Relaxed structures from a DFT study of these cases:
- the reaction O-H* + Ru(tmm)(CO)3 → O-Ru(CO)3(tmm·H)* (Ru(tmm)(CO)3 = tricarbonyl(trimethylenemethane)ruthenium) at a full inhibitor layer of acetic acid (bound by AcOH + OH* → C2H3O2* + H2O; 3.4 per nm²), less one molecule per cell, on amorphous SiO2 with 4.1 OH per nm²
- the reaction Ru(tmm)(CO)3 → Ru(tmm)(CO)2* + CO (Ru(tmm)(CO)3 = tricarbonyl(trimethylenemethane)ruthenium) at a full inhibitor layer of acetic acid (bound by AcOH + OH* → C2H3O2* + H2O; 3.4 per nm²) on amorphous SiO2 with 4.1 OH per nm²
- tricarbonyl(trimethylenemethane)ruthenium adsorbed on a full inhibitor layer of acetic acid (bound by AcOH + OH* → C2H3O2* + H2O; 3.4 per nm²), less one molecule per cell, on amorphous SiO2 with 4.1 OH per nm²
- the reaction Ru(tmm)(CO)3 → Ru(tmm)(CO)2* + CO (Ru(tmm)(CO)3 = tricarbonyl(trimethylenemethane)ruthenium) at a full inhibitor layer of acetic acid (bound by AcOH + OH* → C2H3O2* + H2O; 3.4 per nm²), less one molecule per cell, on amorphous SiO2 with 4.1 OH per nm²
- the reaction [C2H3O2]* + Ru(tmm)(CO)3 → [C2H3O2]Ru(tmm)(CO)2* + CO (Ru(tmm)(CO)3 = tricarbonyl(trimethylenemethane)ruthenium) at a full inhibitor layer of acetic acid (bound by AcOH + OH* → C2H3O2* + H2O; 3.4 per nm²), less one molecule per cell, on amorphous SiO2 with 4.1 OH per nm²
- the reaction O-H* + Ru(tmm)(CO)3 → O-Ru(CO)3(tmm·H)* (Ru(tmm)(CO)3 = tricarbonyl(trimethylenemethane)ruthenium) at a full inhibitor layer of acetic acid (bound by AcOH + OH* → C2H3O2* + H2O; 3.4 per nm²) on amorphous SiO2 with 4.1 OH per nm²
- tricarbonyl(trimethylenemethane)ruthenium adsorbed on a full inhibitor layer of acetic acid (bound by AcOH + OH* → C2H3O2* + H2O; 3.4 per nm²) on amorphous SiO2 with 4.1 OH per nm²
- the reaction [C2H3O2]* + Ru(tmm)(CO)3 → [C2H3O2]Ru(tmm)(CO)2* + CO (Ru(tmm)(CO)3 = tricarbonyl(trimethylenemethane)ruthenium) at a full inhibitor layer of acetic acid (bound by AcOH + OH* → C2H3O2* + H2O; 3.4 per nm²) on amorphous SiO2 with 4.1 OH per nm²

They can include metastable forms and reference structures, such as a clean host or a free molecule. Learned potentials proposed many of the starting structures, and made any amorphous part.

A slab (C8H20O64Si29), relaxed in r2SCAN+rVV10 with the first 34 atoms held:
121
Lattice="12.0481 0 0 -0.1842 12.0409 0 0 0 27.5" pbc="T T F"
H 6.495 8.504 6
H 1.397 2.37 6.221
H 5.891 4.253 6.189
H 11.44 11.547 6.235
O 0.269 11.591 6.618
O 0.771 2.226 6.933
O 8.161 3.645 7.092
H 10.633 4.226 7.212
Si 6.606 3.958 7.436
Si 6.571 8.685 7.449
Si 0.771 0.764 7.654
O 7.192 10.182 7.743
H 2.94 4.14 7.884
Si 9.444 3.98 8.027
O 5.941 2.668 8.148
O 7.549 7.546 8.092
O 5.076 8.57 8.086
O 2.237 0.405 8.21
O 6.488 5.182 8.481
O 9.145 0.083 8.704
O 11.695 0.874 8.784
O 9.067 5.368 8.81
O 3.884 10.753 8.875
O 9.703 2.679 8.951
Si 7.654 6.183 8.968
Si 7.948 10.878 9
Si 3.326 0.06 9.347
Si 10.2 1.178 9.301
Si 4.285 9.267 9.312
O 8.806 9.659 9.647
O 2.968 8.441 9.835
O 6.863 11.426 10.101
O 5.329 9.28 10.562
O 2.308 11.819 10.685
Si 3.01 4.296 9.326
O 3.031 5.892 9.449
O 4.47 1.161 9.657
Si 5.353 2.515 9.655
O 4.374 3.742 9.99
O 1.797 3.601 10.145
O 7.313 6.453 10.524
Si 2.862 7.018 10.561
O 6.532 2.63 10.766
O 10.322 1.095 10.905
O 1.409 6.791 11.245
Si 9.198 9.479 11.22
O 11.719 3.277 11.524
O 10.673 10.019 11.52
O 4.138 7.028 11.577
O 9.022 3.179 11.746
Si 1.285 3.311 11.659
O 9.009 7.964 11.737
Si 7.099 11.476 11.713
Si 10.438 2.374 11.909
Si 4.972 8.399 11.917
Si 7.587 2.452 11.974
Si 7.672 7.077 11.964
Si 1.991 0.284 12.135
O 7.892 0.871 12.089
O 8.178 10.363 12.093
O 1.949 1.921 12.206
O 0.308 11.814 12.359
O 6.404 7.947 12.524
O 1.682 4.581 12.626
Si 1.158 6.126 12.703
O 5.862 11.23 12.733
Si 11.382 10.633 12.838
O 3.978 9.231 12.879
O 7.986 5.932 13.052
O 11.675 6.168 13.256
O 2.731 11.595 13.254
O 10.711 1.861 13.396
O 7.037 2.85 13.45
O 0.179 9.373 13.41
O 1.908 7.183 13.7
O 10.334 11.302 13.896
Si 3.341 10.263 13.96
H 5.604 4.751 14.109
H 5.092 6.422 14.278
Si 1.116 8.463 14.366
Si 5.893 11.339 14.374
Si 10.29 0.772 14.51
Si 8.51 5.697 14.56
O 9.092 4.202 14.689
O 6.145 0.838 14.781
Si 7.33 1.926 14.769
C 5.186 5.474 14.812
Si 11.294 6.452 14.822
O 8.728 1.123 14.854
O 9.716 6.736 14.933
O 2.265 9.468 14.887
O 7.166 10.442 14.914
O 4.526 10.721 14.943
H 4.208 5.144 15.152
O 0.08 7.737 15.399
H 9.208 3.879 15.617
O 11.774 5.088 15.594
O 7.374 6.041 15.68
H 9.468 9.646 15.745
O 11.21 0.861 15.816
C 6.094 5.653 15.985
O 7.042 2.813 16.119
H 11.429 1.721 16.211
C 7.585 10.515 16.216
H 8.292 8.535 16.42
C 8.685 9.551 16.498
C 11.673 4.546 16.833
O 11.909 3.377 16.986
O 7.085 11.279 17
O 5.783 5.529 17.134
C 7.77 3.001 17.239
O 8.926 3.37 17.185
H 9.08 9.722 17.494
H 10.262 5.87 17.7
C 11.266 5.494 17.914
H 11.942 6.351 17.936
H 6.649 1.711 18.466
C 7.004 2.744 18.482
H 6.13 3.397 18.488
H 11.26 4.983 18.871
H 7.626 2.926 19.353

A slab (C15H26O67RuSi29), relaxed in r2SCAN+rVV10 with the first 34 atoms held:
138
Lattice="12.0481 0 0 -0.1842 12.0409 0 0 0 30" pbc="T T F"
H 6.495 8.504 6
H 1.397 2.37 6.221
H 5.891 4.253 6.189
H 11.44 11.547 6.235
O 0.269 11.591 6.618
O 0.771 2.226 6.933
O 8.161 3.645 7.092
H 10.633 4.226 7.212
Si 6.606 3.958 7.436
Si 6.571 8.685 7.449
Si 0.771 0.764 7.654
O 7.192 10.182 7.744
H 2.94 4.14 7.884
Si 9.444 3.98 8.027
O 5.941 2.668 8.148
O 7.549 7.546 8.092
O 5.076 8.57 8.086
O 2.237 0.405 8.21
O 6.488 5.182 8.481
O 9.145 0.083 8.704
O 11.695 0.874 8.784
O 9.067 5.368 8.81
O 3.884 10.753 8.875
O 9.703 2.679 8.951
Si 7.654 6.183 8.968
Si 7.948 10.878 9.001
Si 3.326 0.06 9.346
Si 10.2 1.178 9.301
Si 4.285 9.267 9.312
O 8.806 9.659 9.647
O 2.968 8.441 9.835
O 6.863 11.426 10.101
O 5.329 9.28 10.562
O 2.308 11.819 10.685
Si 3.007 4.299 9.33
O 3.005 5.895 9.476
O 4.47 1.165 9.661
Si 5.357 2.519 9.66
O 4.376 3.749 9.987
O 1.798 3.595 10.146
O 7.292 6.469 10.511
Si 2.842 7.026 10.584
O 6.531 2.642 10.78
O 10.335 1.097 10.901
Si 9.191 9.482 11.223
O 1.403 6.787 11.304
O 11.732 3.279 11.541
O 10.663 10.023 11.525
O 4.125 7.044 11.595
O 9.043 3.176 11.748
Si 1.296 3.309 11.663
O 9.007 7.961 11.731
Si 7.105 11.489 11.713
Si 10.455 2.36 11.927
Si 7.665 7.082 11.948
Si 4.975 8.406 11.919
Si 7.606 2.456 11.976
Si 1.985 0.291 12.124
O 7.917 0.877 12.058
O 8.159 10.352 12.1
O 1.969 1.923 12.207
O 0.299 11.835 12.331
O 6.407 7.953 12.524
O 1.723 4.563 12.641
Si 1.183 6.097 12.765
Si 11.4 10.637 12.829
O 5.873 11.292 12.755
O 4.011 9.26 12.89
O 7.954 5.905 13.004
O 0.269 9.387 13.325
O 2.715 11.602 13.253
O 10.749 1.824 13.396
O 11.729 6.063 13.396
O 7.07 2.834 13.466
O 1.934 7.173 13.74
O 10.394 11.277 13.931
H 5.29 6.298 14.013
Si 3.353 10.284 13.957
H 5.601 4.577 14.113
Si 1.141 8.482 14.341
Si 5.893 11.386 14.392
O 9.29 4.233 14.519
Si 8.563 5.664 14.473
Si 10.344 0.765 14.559
C 5.239 5.437 14.679
O 8.747 1.073 14.792
Si 7.391 1.917 14.788
O 9.664 6.826 14.828
O 6.165 0.867 14.872
H 1.306 1.81 14.904
Si 11.251 6.531 14.89
O 2.294 9.469 14.887
H 4.211 5.284 14.997
O 7.071 10.416 14.985
O 4.503 10.798 14.953
H 9.492 3.859 15.408
O 0.053 7.842 15.366
O 7.434 5.83 15.645
H 2.636 2.658 15.702
H 1.717 11.681 15.671
O 11.19 1.027 15.849
C 1.614 2.284 15.832
C 6.096 5.683 15.877
H 0.964 3.13 16.045
O 11.607 5.357 15.977
O 7.184 2.849 16.129
H 8.033 8.317 16.123
C 7.356 10.32 16.329
H 6.382 8.486 16.701
O 10.287 9.586 16.72
C 1.655 11.968 16.71
C 7.39 8.901 16.778
C 1.665 1.314 16.968
O 9.185 3.357 17.009
O 5.696 5.785 17.003
C 10.815 10.559 17.002
O 7.536 11.291 17.013
C 7.997 3.154 17.16
C 11.503 5.389 17.346
H 2.219 11.34 17.39
H 9.462 6.008 17.5
Ru 11.839 0.112 17.589
H 10.629 7.321 17.603
H 7.73 8.836 17.807
C 10.439 6.287 17.897
O 0.188 4.712 18.005
C 1.332 1.745 18.257
H 1.023 2.772 18.393
H 6.476 3.99 18.351
C 7.27 3.247 18.452
C 10.318 0.789 18.576
H 6.802 2.285 18.666
H 10.434 6.208 18.98
H 1.742 1.246 19.126
C 0.224 11.269 19.108
O 9.464 1.145 19.239
H 7.955 3.52 19.249
O 0.593 10.694 20.028

A slab (C8H20O64Si29), relaxed in r2SCAN+rVV10 with the first 34 atoms held:
121
Lattice="12.0481 0 0 -0.1842 12.0409 0 0 0 27.5" pbc="T T F"
H 6.495 8.504 6
H 1.397 2.37 6.221
H 5.891 4.253 6.189
H 11.44 11.547 6.235
O 0.269 11.591 6.618
O 0.771 2.226 6.933
O 8.161 3.645 7.092
H 10.633 4.226 7.212
Si 6.606 3.958 7.436
Si 6.571 8.685 7.449
Si 0.771 0.764 7.654
O 7.192 10.182 7.743
H 2.94 4.14 7.884
Si 9.444 3.98 8.027
O 5.941 2.668 8.148
O 7.549 7.546 8.092
O 5.076 8.57 8.086
O 2.237 0.405 8.21
O 6.488 5.182 8.481
O 9.145 0.083 8.704
O 11.695 0.874 8.784
O 9.067 5.368 8.81
O 3.884 10.753 8.875
O 9.703 2.679 8.951
Si 7.654 6.183 8.968
Si 7.948 10.878 9
Si 3.326 0.06 9.347
Si 10.2 1.178 9.301
Si 4.285 9.267 9.312
O 8.806 9.659 9.647
O 2.968 8.441 9.835
O 6.863 11.426 10.101
O 5.329 9.28 10.562
O 2.308 11.819 10.685
Si 3 4.297 9.327
O 3.003 5.892 9.469
O 4.471 1.164 9.661
Si 5.351 2.522 9.656
O 4.369 3.748 9.987
O 1.79 3.573 10.127
O 7.314 6.46 10.522
Si 2.844 7.023 10.581
O 6.539 2.66 10.759
O 10.339 1.101 10.905
Si 9.201 9.483 11.218
O 1.41 6.78 11.297
O 10.686 10.011 11.492
O 11.741 3.28 11.567
O 4.134 7.039 11.584
Si 1.312 3.312 11.657
O 9.008 7.972 11.742
Si 7.106 11.49 11.712
O 9.047 3.18 11.756
Si 10.46 2.368 11.925
Si 4.971 8.406 11.921
Si 7.599 2.472 11.961
Si 7.669 7.084 11.962
Si 2.004 0.29 12.133
O 7.897 0.892 12.052
O 8.194 10.383 12.093
O 1.969 1.92 12.207
O 0.321 11.814 12.348
O 6.408 7.961 12.521
O 1.762 4.569 12.603
Si 1.226 6.102 12.775
Si 11.417 10.609 12.803
O 5.881 11.267 12.753
O 3.998 9.256 12.889
O 7.972 5.933 13.045
O 2.748 11.615 13.255
O 10.735 1.819 13.409
O 7.044 2.867 13.442
O 11.759 6.066 13.38
O 0.223 9.356 13.36
O 1.966 7.232 13.693
O 10.376 11.256 13.881
Si 3.353 10.284 13.966
H 5.619 4.824 14.055
H 5.135 6.492 14.305
Si 1.15 8.479 14.359
Si 5.891 11.382 14.393
Si 10.245 0.707 14.472
Si 8.554 5.7 14.531
O 9.202 4.222 14.57
O 8.676 1.04 14.729
Si 7.333 1.927 14.745
O 6.106 0.888 14.808
C 5.212 5.517 14.793
Si 11.302 6.489 14.892
O 9.72 6.788 14.878
O 2.267 9.512 14.895
O 7.153 10.482 14.949
O 4.529 10.752 14.956
H 4.225 5.198 15.119
H 9.502 3.879 15.431
O 0.1 7.787 15.398
O 1.623 4.998 15.47
O 7.432 5.941 15.689
H 9.452 9.58 15.722
O 11.023 0.822 15.884
O 11.511 5.254 15.987
C 6.121 5.639 15.972
O 7.212 2.812 16.128
C 0.676 4.666 16.142
C 7.645 10.577 16.222
H 8.222 8.547 16.42
H 10.605 1.436 16.503
C 8.678 9.537 16.49
H 0.586 2.629 16.642
O 9.277 2.912 16.995
O 7.26 11.418 16.993
O 5.791 5.54 17.118
C 8.071 2.891 17.163
C 0.691 3.584 17.166
H 9.106 9.684 17.477
H 1.658 3.58 17.665
H 11.921 3.683 17.875
H 6.701 3.839 18.443
C 7.384 2.987 18.473
H 6.781 2.087 18.616
H 8.11 3.094 19.275

A slab (C15H26O67RuSi29), relaxed in r2SCAN+rVV10 with the first 34 atoms held:
138
Lattice="12.0481 0 0 -0.1842 12.0409 0 0 0 30" pbc="T T F"
H 6.495 8.504 6
H 1.397 2.37 6.221
H 5.891 4.253 6.189
H 11.44 11.547 6.235
O 0.269 11.591 6.618
O 0.771 2.226 6.933
O 8.161 3.645 7.092
H 10.633 4.226 7.212
Si 6.606 3.958 7.436
Si 6.571 8.685 7.449
Si 0.771 0.764 7.654
O 7.192 10.182 7.744
H 2.94 4.14 7.884
Si 9.444 3.98 8.027
O 5.941 2.668 8.148
O 7.549 7.546 8.092
O 5.076 8.57 8.086
O 2.237 0.405 8.21
O 6.488 5.182 8.481
O 9.145 0.083 8.704
O 11.695 0.874 8.784
O 9.067 5.368 8.81
O 3.884 10.753 8.875
O 9.703 2.679 8.951
Si 7.654 6.183 8.968
Si 7.948 10.878 9.001
Si 3.326 0.06 9.346
Si 10.2 1.178 9.301
Si 4.285 9.267 9.312
O 8.806 9.659 9.647
O 2.968 8.441 9.835
O 6.863 11.426 10.101
O 5.329 9.28 10.562
O 2.308 11.819 10.685
Si 3.002 4.3 9.325
O 3.017 5.896 9.463
O 4.473 1.162 9.664
Si 5.354 2.522 9.66
O 4.366 3.745 9.987
O 1.785 3.589 10.126
O 7.326 6.465 10.523
Si 2.853 7.021 10.579
O 6.531 2.664 10.774
O 10.347 1.108 10.906
Si 9.214 9.49 11.211
O 1.423 6.768 11.3
O 10.691 10.052 11.457
O 11.731 3.301 11.558
O 4.145 7.037 11.582
Si 1.303 3.321 11.653
O 9.036 7.977 11.738
Si 7.105 11.478 11.72
O 9.034 3.17 11.781
Si 10.46 2.375 11.928
Si 4.99 8.398 11.913
O 7.891 0.882 12.038
Si 7.585 2.461 11.983
Si 7.696 7.091 11.959
Si 2.032 0.298 12.137
O 8.195 10.371 12.094
O 1.955 1.924 12.196
O 0.386 11.762 12.414
O 6.431 7.97 12.511
O 1.769 4.561 12.613
Si 1.241 6.096 12.781
Si 11.414 10.591 12.799
O 5.912 11.251 12.809
O 4.027 9.257 12.884
O 7.992 5.948 13.048
O 2.856 11.674 13.227
O 0.131 9.277 13.342
O 10.78 1.815 13.398
O 11.781 6.056 13.399
O 7.018 2.827 13.468
O 1.979 7.237 13.691
Si 3.367 10.302 13.922
O 10.367 11.254 13.855
H 5.566 4.905 14.005
H 5.33 6.633 14.215
Si 1.127 8.474 14.334
Si 10.269 0.708 14.458
O 9.242 4.205 14.509
Si 8.585 5.677 14.523
Si 5.942 11.345 14.45
O 8.696 1.044 14.669
C 5.244 5.668 14.716
Si 7.35 1.912 14.783
O 2.211 9.577 14.785
O 6.144 0.839 14.905
Si 11.33 6.47 14.916
O 9.746 6.761 14.9
C 3.681 2.585 15
H 4.214 5.489 15.014
O 7.171 10.428 15.021
O 4.54 10.702 14.98
H 9.57 3.834 15.35
O 0.131 7.772 15.417
O 2.918 1.891 15.455
O 1.667 5.011 15.522
H 9.536 9.46 15.507
O 7.463 5.867 15.693
O 11.045 0.799 15.864
C 6.12 5.678 15.923
O 11.544 5.238 16.007
O 7.269 2.808 16.163
C 0.719 4.672 16.191
C 7.889 10.6 16.185
H 3.738 7.73 16.444
H 8.367 8.544 16.434
C 8.878 9.506 16.375
H 10.627 1.385 16.509
H 0.561 2.649 16.742
O 9.391 2.914 16.885
H 6.061 8.446 16.911
O 7.719 11.541 16.91
C 8.197 3.004 17.122
O 5.74 5.585 17.055
C 0.731 3.612 17.236
C 3.429 8.273 17.331
H 9.457 9.684 17.277
Ru 4.061 10.452 17.342
C 2.333 11.202 17.339
O 1.267 11.615 17.467
H 1.712 3.573 17.702
H 2.408 8.113 17.657
C 5.702 8.979 17.786
C 5.04 0.019 17.886
H 11.989 3.763 17.967
H 7.055 4.312 18.295
C 4.411 8.644 18.286
O 5.443 0.986 18.367
C 7.628 3.391 18.431
H 6.458 9.337 18.474
H 6.924 2.629 18.76
H 8.426 3.531 19.152
C 3.927 9.577 19.282
H 2.915 9.457 19.65
H 4.634 9.978 19.998

A slab (C14H26O66RuSi29), relaxed in r2SCAN+rVV10 with the first 34 atoms held:
136
Lattice="12.0481 0 0 -0.1842 12.0409 0 0 0 30" pbc="T T F"
H 6.495 8.504 6
H 1.397 2.37 6.221
H 5.891 4.253 6.189
H 11.44 11.547 6.235
O 0.269 11.591 6.618
O 0.771 2.226 6.933
O 8.161 3.645 7.092
H 10.633 4.226 7.212
Si 6.606 3.958 7.436
Si 6.571 8.685 7.449
Si 0.771 0.764 7.654
O 7.192 10.182 7.744
H 2.94 4.14 7.884
Si 9.444 3.98 8.027
O 5.941 2.668 8.148
O 7.549 7.546 8.092
O 5.076 8.57 8.086
O 2.237 0.405 8.21
O 6.488 5.182 8.481
O 9.145 0.083 8.704
O 11.695 0.874 8.784
O 9.067 5.368 8.81
O 3.884 10.753 8.875
O 9.703 2.679 8.951
Si 7.654 6.183 8.968
Si 7.948 10.878 9.001
Si 3.326 0.06 9.346
Si 10.2 1.178 9.301
Si 4.285 9.267 9.312
O 8.806 9.659 9.647
O 2.968 8.441 9.835
O 6.863 11.426 10.101
O 5.329 9.28 10.562
O 2.308 11.819 10.685
Si 3.002 4.297 9.325
O 3.016 5.892 9.466
O 4.474 1.161 9.665
Si 5.354 2.521 9.659
O 4.366 3.743 9.989
O 1.784 3.58 10.119
O 7.321 6.465 10.521
Si 2.85 7.021 10.578
O 6.532 2.663 10.772
O 10.348 1.108 10.906
Si 9.209 9.49 11.212
O 1.415 6.774 11.291
O 10.687 10.049 11.461
Si 1.303 3.319 11.648
O 11.732 3.3 11.56
O 4.139 7.04 11.584
O 9.031 7.976 11.738
Si 7.103 11.48 11.72
O 9.036 3.171 11.782
Si 10.461 2.374 11.928
Si 4.987 8.398 11.915
O 7.898 0.881 12.033
Si 7.588 2.459 11.979
Si 7.692 7.089 11.957
Si 2.029 0.298 12.137
O 8.187 10.367 12.095
O 1.953 1.924 12.198
O 0.38 11.764 12.41
O 6.424 7.959 12.517
O 1.773 4.567 12.597
Si 1.238 6.099 12.771
Si 11.41 10.593 12.801
O 5.907 11.265 12.808
O 4.029 9.261 12.887
O 8.001 5.94 13.037
O 2.844 11.671 13.234
O 10.777 1.816 13.401
O 11.777 6.057 13.386
O 0.128 9.283 13.353
O 7.014 2.824 13.462
O 1.977 7.241 13.679
Si 3.364 10.302 13.928
O 10.359 11.255 13.854
H 5.673 4.737 14.009
H 5.198 6.421 14.124
Si 1.127 8.472 14.335
Si 5.934 11.36 14.45
Si 10.259 0.708 14.458
O 9.218 4.195 14.52
Si 8.581 5.677 14.517
O 8.688 1.046 14.667
C 5.246 5.483 14.681
Si 7.346 1.918 14.785
O 2.215 9.569 14.794
O 6.133 0.854 14.907
Si 11.337 6.457 14.909
O 9.751 6.744 14.907
H 4.244 5.198 14.991
O 7.161 10.437 15.015
O 4.537 10.71 14.983
H 9.594 3.855 15.35
O 0.134 7.758 15.416
O 1.676 5.004 15.451
H 9.505 9.415 15.503
O 7.441 5.901 15.665
O 11.029 0.796 15.867
C 6.101 5.686 15.887
O 11.561 5.205 15.977
C 0.74 4.631 16.116
O 7.257 2.829 16.155
C 7.883 10.592 16.178
H 8.309 8.524 16.42
C 8.844 9.473 16.368
H 10.595 1.364 16.518
H 3.706 7.781 16.544
H 0.554 2.588 16.57
O 9.369 2.887 16.914
O 7.737 11.537 16.902
O 5.699 5.723 17.015
H 6.038 8.468 17.023
C 8.177 3.037 17.122
C 0.771 3.519 17.104
H 9.422 9.633 17.274
C 2.366 11.335 17.32
C 3.393 8.356 17.409
Ru 4.065 10.526 17.359
O 1.321 11.807 17.431
H 1.77 3.435 17.524
H 2.367 8.222 17.728
C 5.103 0.069 17.885
H 0.017 3.646 17.877
C 5.674 9.038 17.871
H 7.076 4.458 18.21
O 5.55 1.011 18.375
C 7.6 3.517 18.397
C 4.371 8.743 18.363
H 6.424 9.41 18.559
H 6.854 2.807 18.748
H 8.39 3.653 19.128
C 3.889 9.713 19.323
H 2.87 9.62 19.679
H 4.592 10.124 20.038

A slab (C8H20O64Si29), relaxed in r2SCAN+rVV10 with the first 34 atoms held:
121
Lattice="12.0481 0 0 -0.1842 12.0409 0 0 0 27.5" pbc="T T F"
H 6.495 8.504 6
H 1.397 2.37 6.221
H 5.891 4.253 6.189
H 11.44 11.547 6.235
O 0.269 11.591 6.618
O 0.771 2.226 6.933
O 8.161 3.645 7.092
H 10.633 4.226 7.212
Si 6.606 3.958 7.436
Si 6.571 8.685 7.449
Si 0.771 0.764 7.654
O 7.192 10.182 7.743
H 2.94 4.14 7.884
Si 9.444 3.98 8.027
O 5.941 2.668 8.148
O 7.549 7.546 8.092
O 5.076 8.57 8.086
O 2.237 0.405 8.21
O 6.488 5.182 8.481
O 9.145 0.083 8.704
O 11.695 0.874 8.784
O 9.067 5.368 8.81
O 3.884 10.753 8.875
O 9.703 2.679 8.951
Si 7.654 6.183 8.968
Si 7.948 10.878 9
Si 3.326 0.06 9.347
Si 10.2 1.178 9.301
Si 4.285 9.267 9.312
O 8.806 9.659 9.647
O 2.968 8.441 9.835
O 6.863 11.426 10.101
O 5.329 9.28 10.562
O 2.308 11.819 10.685
Si 3.002 4.298 9.327
O 3.011 5.893 9.466
O 4.472 1.164 9.662
Si 5.352 2.522 9.656
O 4.369 3.746 9.988
O 1.791 3.581 10.132
O 7.313 6.462 10.517
Si 2.847 7.023 10.578
O 6.54 2.664 10.759
O 10.339 1.101 10.906
Si 9.199 9.494 11.219
O 1.407 6.775 11.285
O 10.681 10.026 11.5
O 11.743 3.277 11.571
O 4.131 7.039 11.587
Si 1.314 3.31 11.661
O 9.014 7.98 11.738
Si 7.1 11.496 11.713
O 9.049 3.184 11.76
Si 10.459 2.367 11.925
Si 4.974 8.403 11.926
Si 7.598 2.477 11.963
Si 7.678 7.09 11.951
Si 2.007 0.287 12.135
O 7.897 0.897 12.052
O 8.186 10.386 12.094
O 1.973 1.92 12.21
O 0.322 11.818 12.356
O 6.411 7.947 12.519
O 1.754 4.57 12.613
O 5.869 11.284 12.746
Si 1.217 6.105 12.762
Si 11.41 10.62 12.814
O 4.001 9.256 12.891
O 8.004 5.928 13.016
O 2.746 11.608 13.256
O 10.729 1.827 13.415
O 7.046 2.884 13.441
O 11.752 6.063 13.376
O 0.202 9.36 13.379
O 1.952 7.233 13.685
H 5.411 5.217 13.818
O 10.372 11.272 13.892
Si 3.36 10.28 13.972
Si 1.144 8.482 14.362
Si 5.885 11.394 14.39
Si 10.229 0.721 14.481
Si 8.541 5.7 14.516
O 9.166 4.211 14.616
O 8.662 1.056 14.734
Si 7.321 1.945 14.748
H 4.096 6.075 14.682
O 6.097 0.903 14.806
C 5.056 5.576 14.786
Si 11.306 6.481 14.891
O 9.72 6.762 14.902
O 2.265 9.508 14.895
O 7.165 10.505 14.913
O 4.525 10.768 14.959
H 9.67 3.989 15.411
H 4.95 4.695 15.424
C 6.061 6.5 15.386
O 0.103 7.773 15.405
O 1.651 5.028 15.536
O 7.308 5.913 15.56
H 9.411 9.558 15.681
O 5.87 7.62 15.756
O 10.984 0.861 15.903
O 11.511 5.22 15.963
O 7.158 2.835 16.13
C 0.686 4.655 16.155
C 7.602 10.548 16.207
H 8.185 8.544 16.427
H 10.489 1.418 16.523
C 8.655 9.529 16.467
H 0.43 2.621 16.607
O 7.156 11.335 17.002
O 9.193 2.84 17.09
C 7.998 3.054 17.148
C 0.669 3.543 17.146
H 9.102 9.694 17.443
H 1.656 3.431 17.584
H 11.953 3.695 17.905
H 6.883 4.596 18.056
C 7.3 3.626 18.335
H 6.466 2.981 18.614
H 7.993 3.74 19.161

A slab (C15H26O67RuSi29), relaxed in r2SCAN+rVV10 with the first 34 atoms held:
138
Lattice="12.0481 0 0 -0.1842 12.0409 0 0 0 30" pbc="T T F"
H 6.495 8.504 6
H 1.397 2.37 6.221
H 5.891 4.253 6.189
H 11.44 11.547 6.236
O 0.269 11.591 6.618
O 0.771 2.226 6.933
O 8.161 3.645 7.092
H 10.633 4.226 7.212
Si 6.606 3.958 7.436
Si 6.571 8.685 7.449
Si 0.771 0.764 7.654
O 7.192 10.182 7.744
H 2.94 4.14 7.884
Si 9.444 3.98 8.027
O 5.941 2.668 8.148
O 7.549 7.546 8.092
O 5.076 8.57 8.086
O 2.237 0.405 8.21
O 6.488 5.182 8.481
O 9.145 0.083 8.704
O 11.695 0.874 8.784
O 9.067 5.368 8.81
O 3.884 10.753 8.875
O 9.703 2.679 8.951
Si 7.654 6.183 8.968
Si 7.948 10.878 9.001
Si 3.326 0.06 9.346
Si 10.2 1.178 9.301
Si 4.285 9.267 9.312
O 8.806 9.659 9.647
O 2.968 8.441 9.835
O 6.863 11.426 10.101
O 5.329 9.28 10.562
O 2.308 11.819 10.685
Si 3.002 4.296 9.327
O 3.008 5.891 9.462
O 4.472 1.163 9.661
Si 5.354 2.52 9.659
O 4.37 3.746 9.989
O 1.79 3.58 10.135
O 7.31 6.462 10.517
Si 2.846 7.021 10.575
O 6.535 2.653 10.774
O 10.341 1.104 10.906
Si 9.193 9.491 11.22
O 1.408 6.774 11.285
O 10.674 10.025 11.501
O 11.741 3.275 11.58
O 4.132 7.033 11.581
Si 1.313 3.31 11.664
O 9.009 7.976 11.739
Si 7.1 11.499 11.709
O 9.044 3.183 11.767
Si 10.455 2.366 11.932
Si 4.971 8.398 11.92
Si 7.598 2.469 11.978
Si 7.673 7.087 11.952
Si 2.005 0.287 12.135
O 7.914 0.89 12.058
O 8.171 10.376 12.093
O 1.972 1.919 12.211
O 0.321 11.816 12.354
O 6.406 7.946 12.522
O 1.758 4.569 12.613
O 5.851 11.313 12.727
Si 1.22 6.104 12.763
Si 11.408 10.619 12.812
O 3.995 9.251 12.881
O 7.992 5.927 13.02
O 2.744 11.606 13.255
O 10.715 1.828 13.424
O 11.755 6.063 13.374
O 0.199 9.359 13.379
O 7.053 2.858 13.463
O 1.953 7.235 13.684
H 5.335 5.348 13.91
O 10.369 11.271 13.886
Si 3.352 10.273 13.962
Si 1.14 8.48 14.363
Si 5.872 11.394 14.367
Si 10.239 0.716 14.496
Si 8.542 5.71 14.517
O 9.158 4.219 14.626
O 6.123 0.877 14.85
O 8.67 1.031 14.772
Si 7.337 1.938 14.785
H 4.095 6.264 14.82
O 7.184 10.477 14.816
C 5.033 5.722 14.891
Si 11.308 6.479 14.89
O 9.723 6.773 14.887
O 2.263 9.507 14.893
O 4.528 10.75 14.944
H 9.724 4.024 15.386
O 0.104 7.771 15.406
H 4.908 4.845 15.531
O 1.637 5.034 15.545
C 6.106 6.589 15.454
O 7.322 5.938 15.571
H 9.458 9.727 15.597
O 5.989 7.717 15.838
O 11.023 0.833 15.901
O 11.494 5.215 15.958
C 7.517 10.407 16.108
O 7.174 2.835 16.157
C 0.675 4.655 16.165
H 8.429 8.559 16.42
C 8.729 9.609 16.396
H 10.552 1.364 16.561
H 0.484 2.617 16.623
O 3.331 1.019 16.773
O 6.818 10.997 16.922
O 9.227 2.802 17.078
C 8.052 3.1 17.144
C 0.659 3.552 17.164
C 3.181 0.09 17.393
H 9.137 9.884 17.365
H 1.632 3.481 17.643
H 11.908 3.674 17.891
H 7.43 4.909 17.993
C 7.439 3.852 18.273
H 6.413 3.54 18.445
H 4.917 9.164 18.519
H 7.236 8.342 18.606
Ru 6.872 11.13 19.112
H 8.043 3.729 19.168
C 6.046 0.66 19.262
C 8.562 11.946 19.284
C 5.119 9.752 19.409
O 9.772 0.406 19.453
O 5.374 1.574 19.483
C 7.41 8.972 19.474
H 4.266 10.219 19.884
H 8.339 8.814 20.009
C 6.277 9.466 20.185
C 6.602 10.487 21.155
H 7.521 10.383 21.719
H 5.79 10.974 21.68
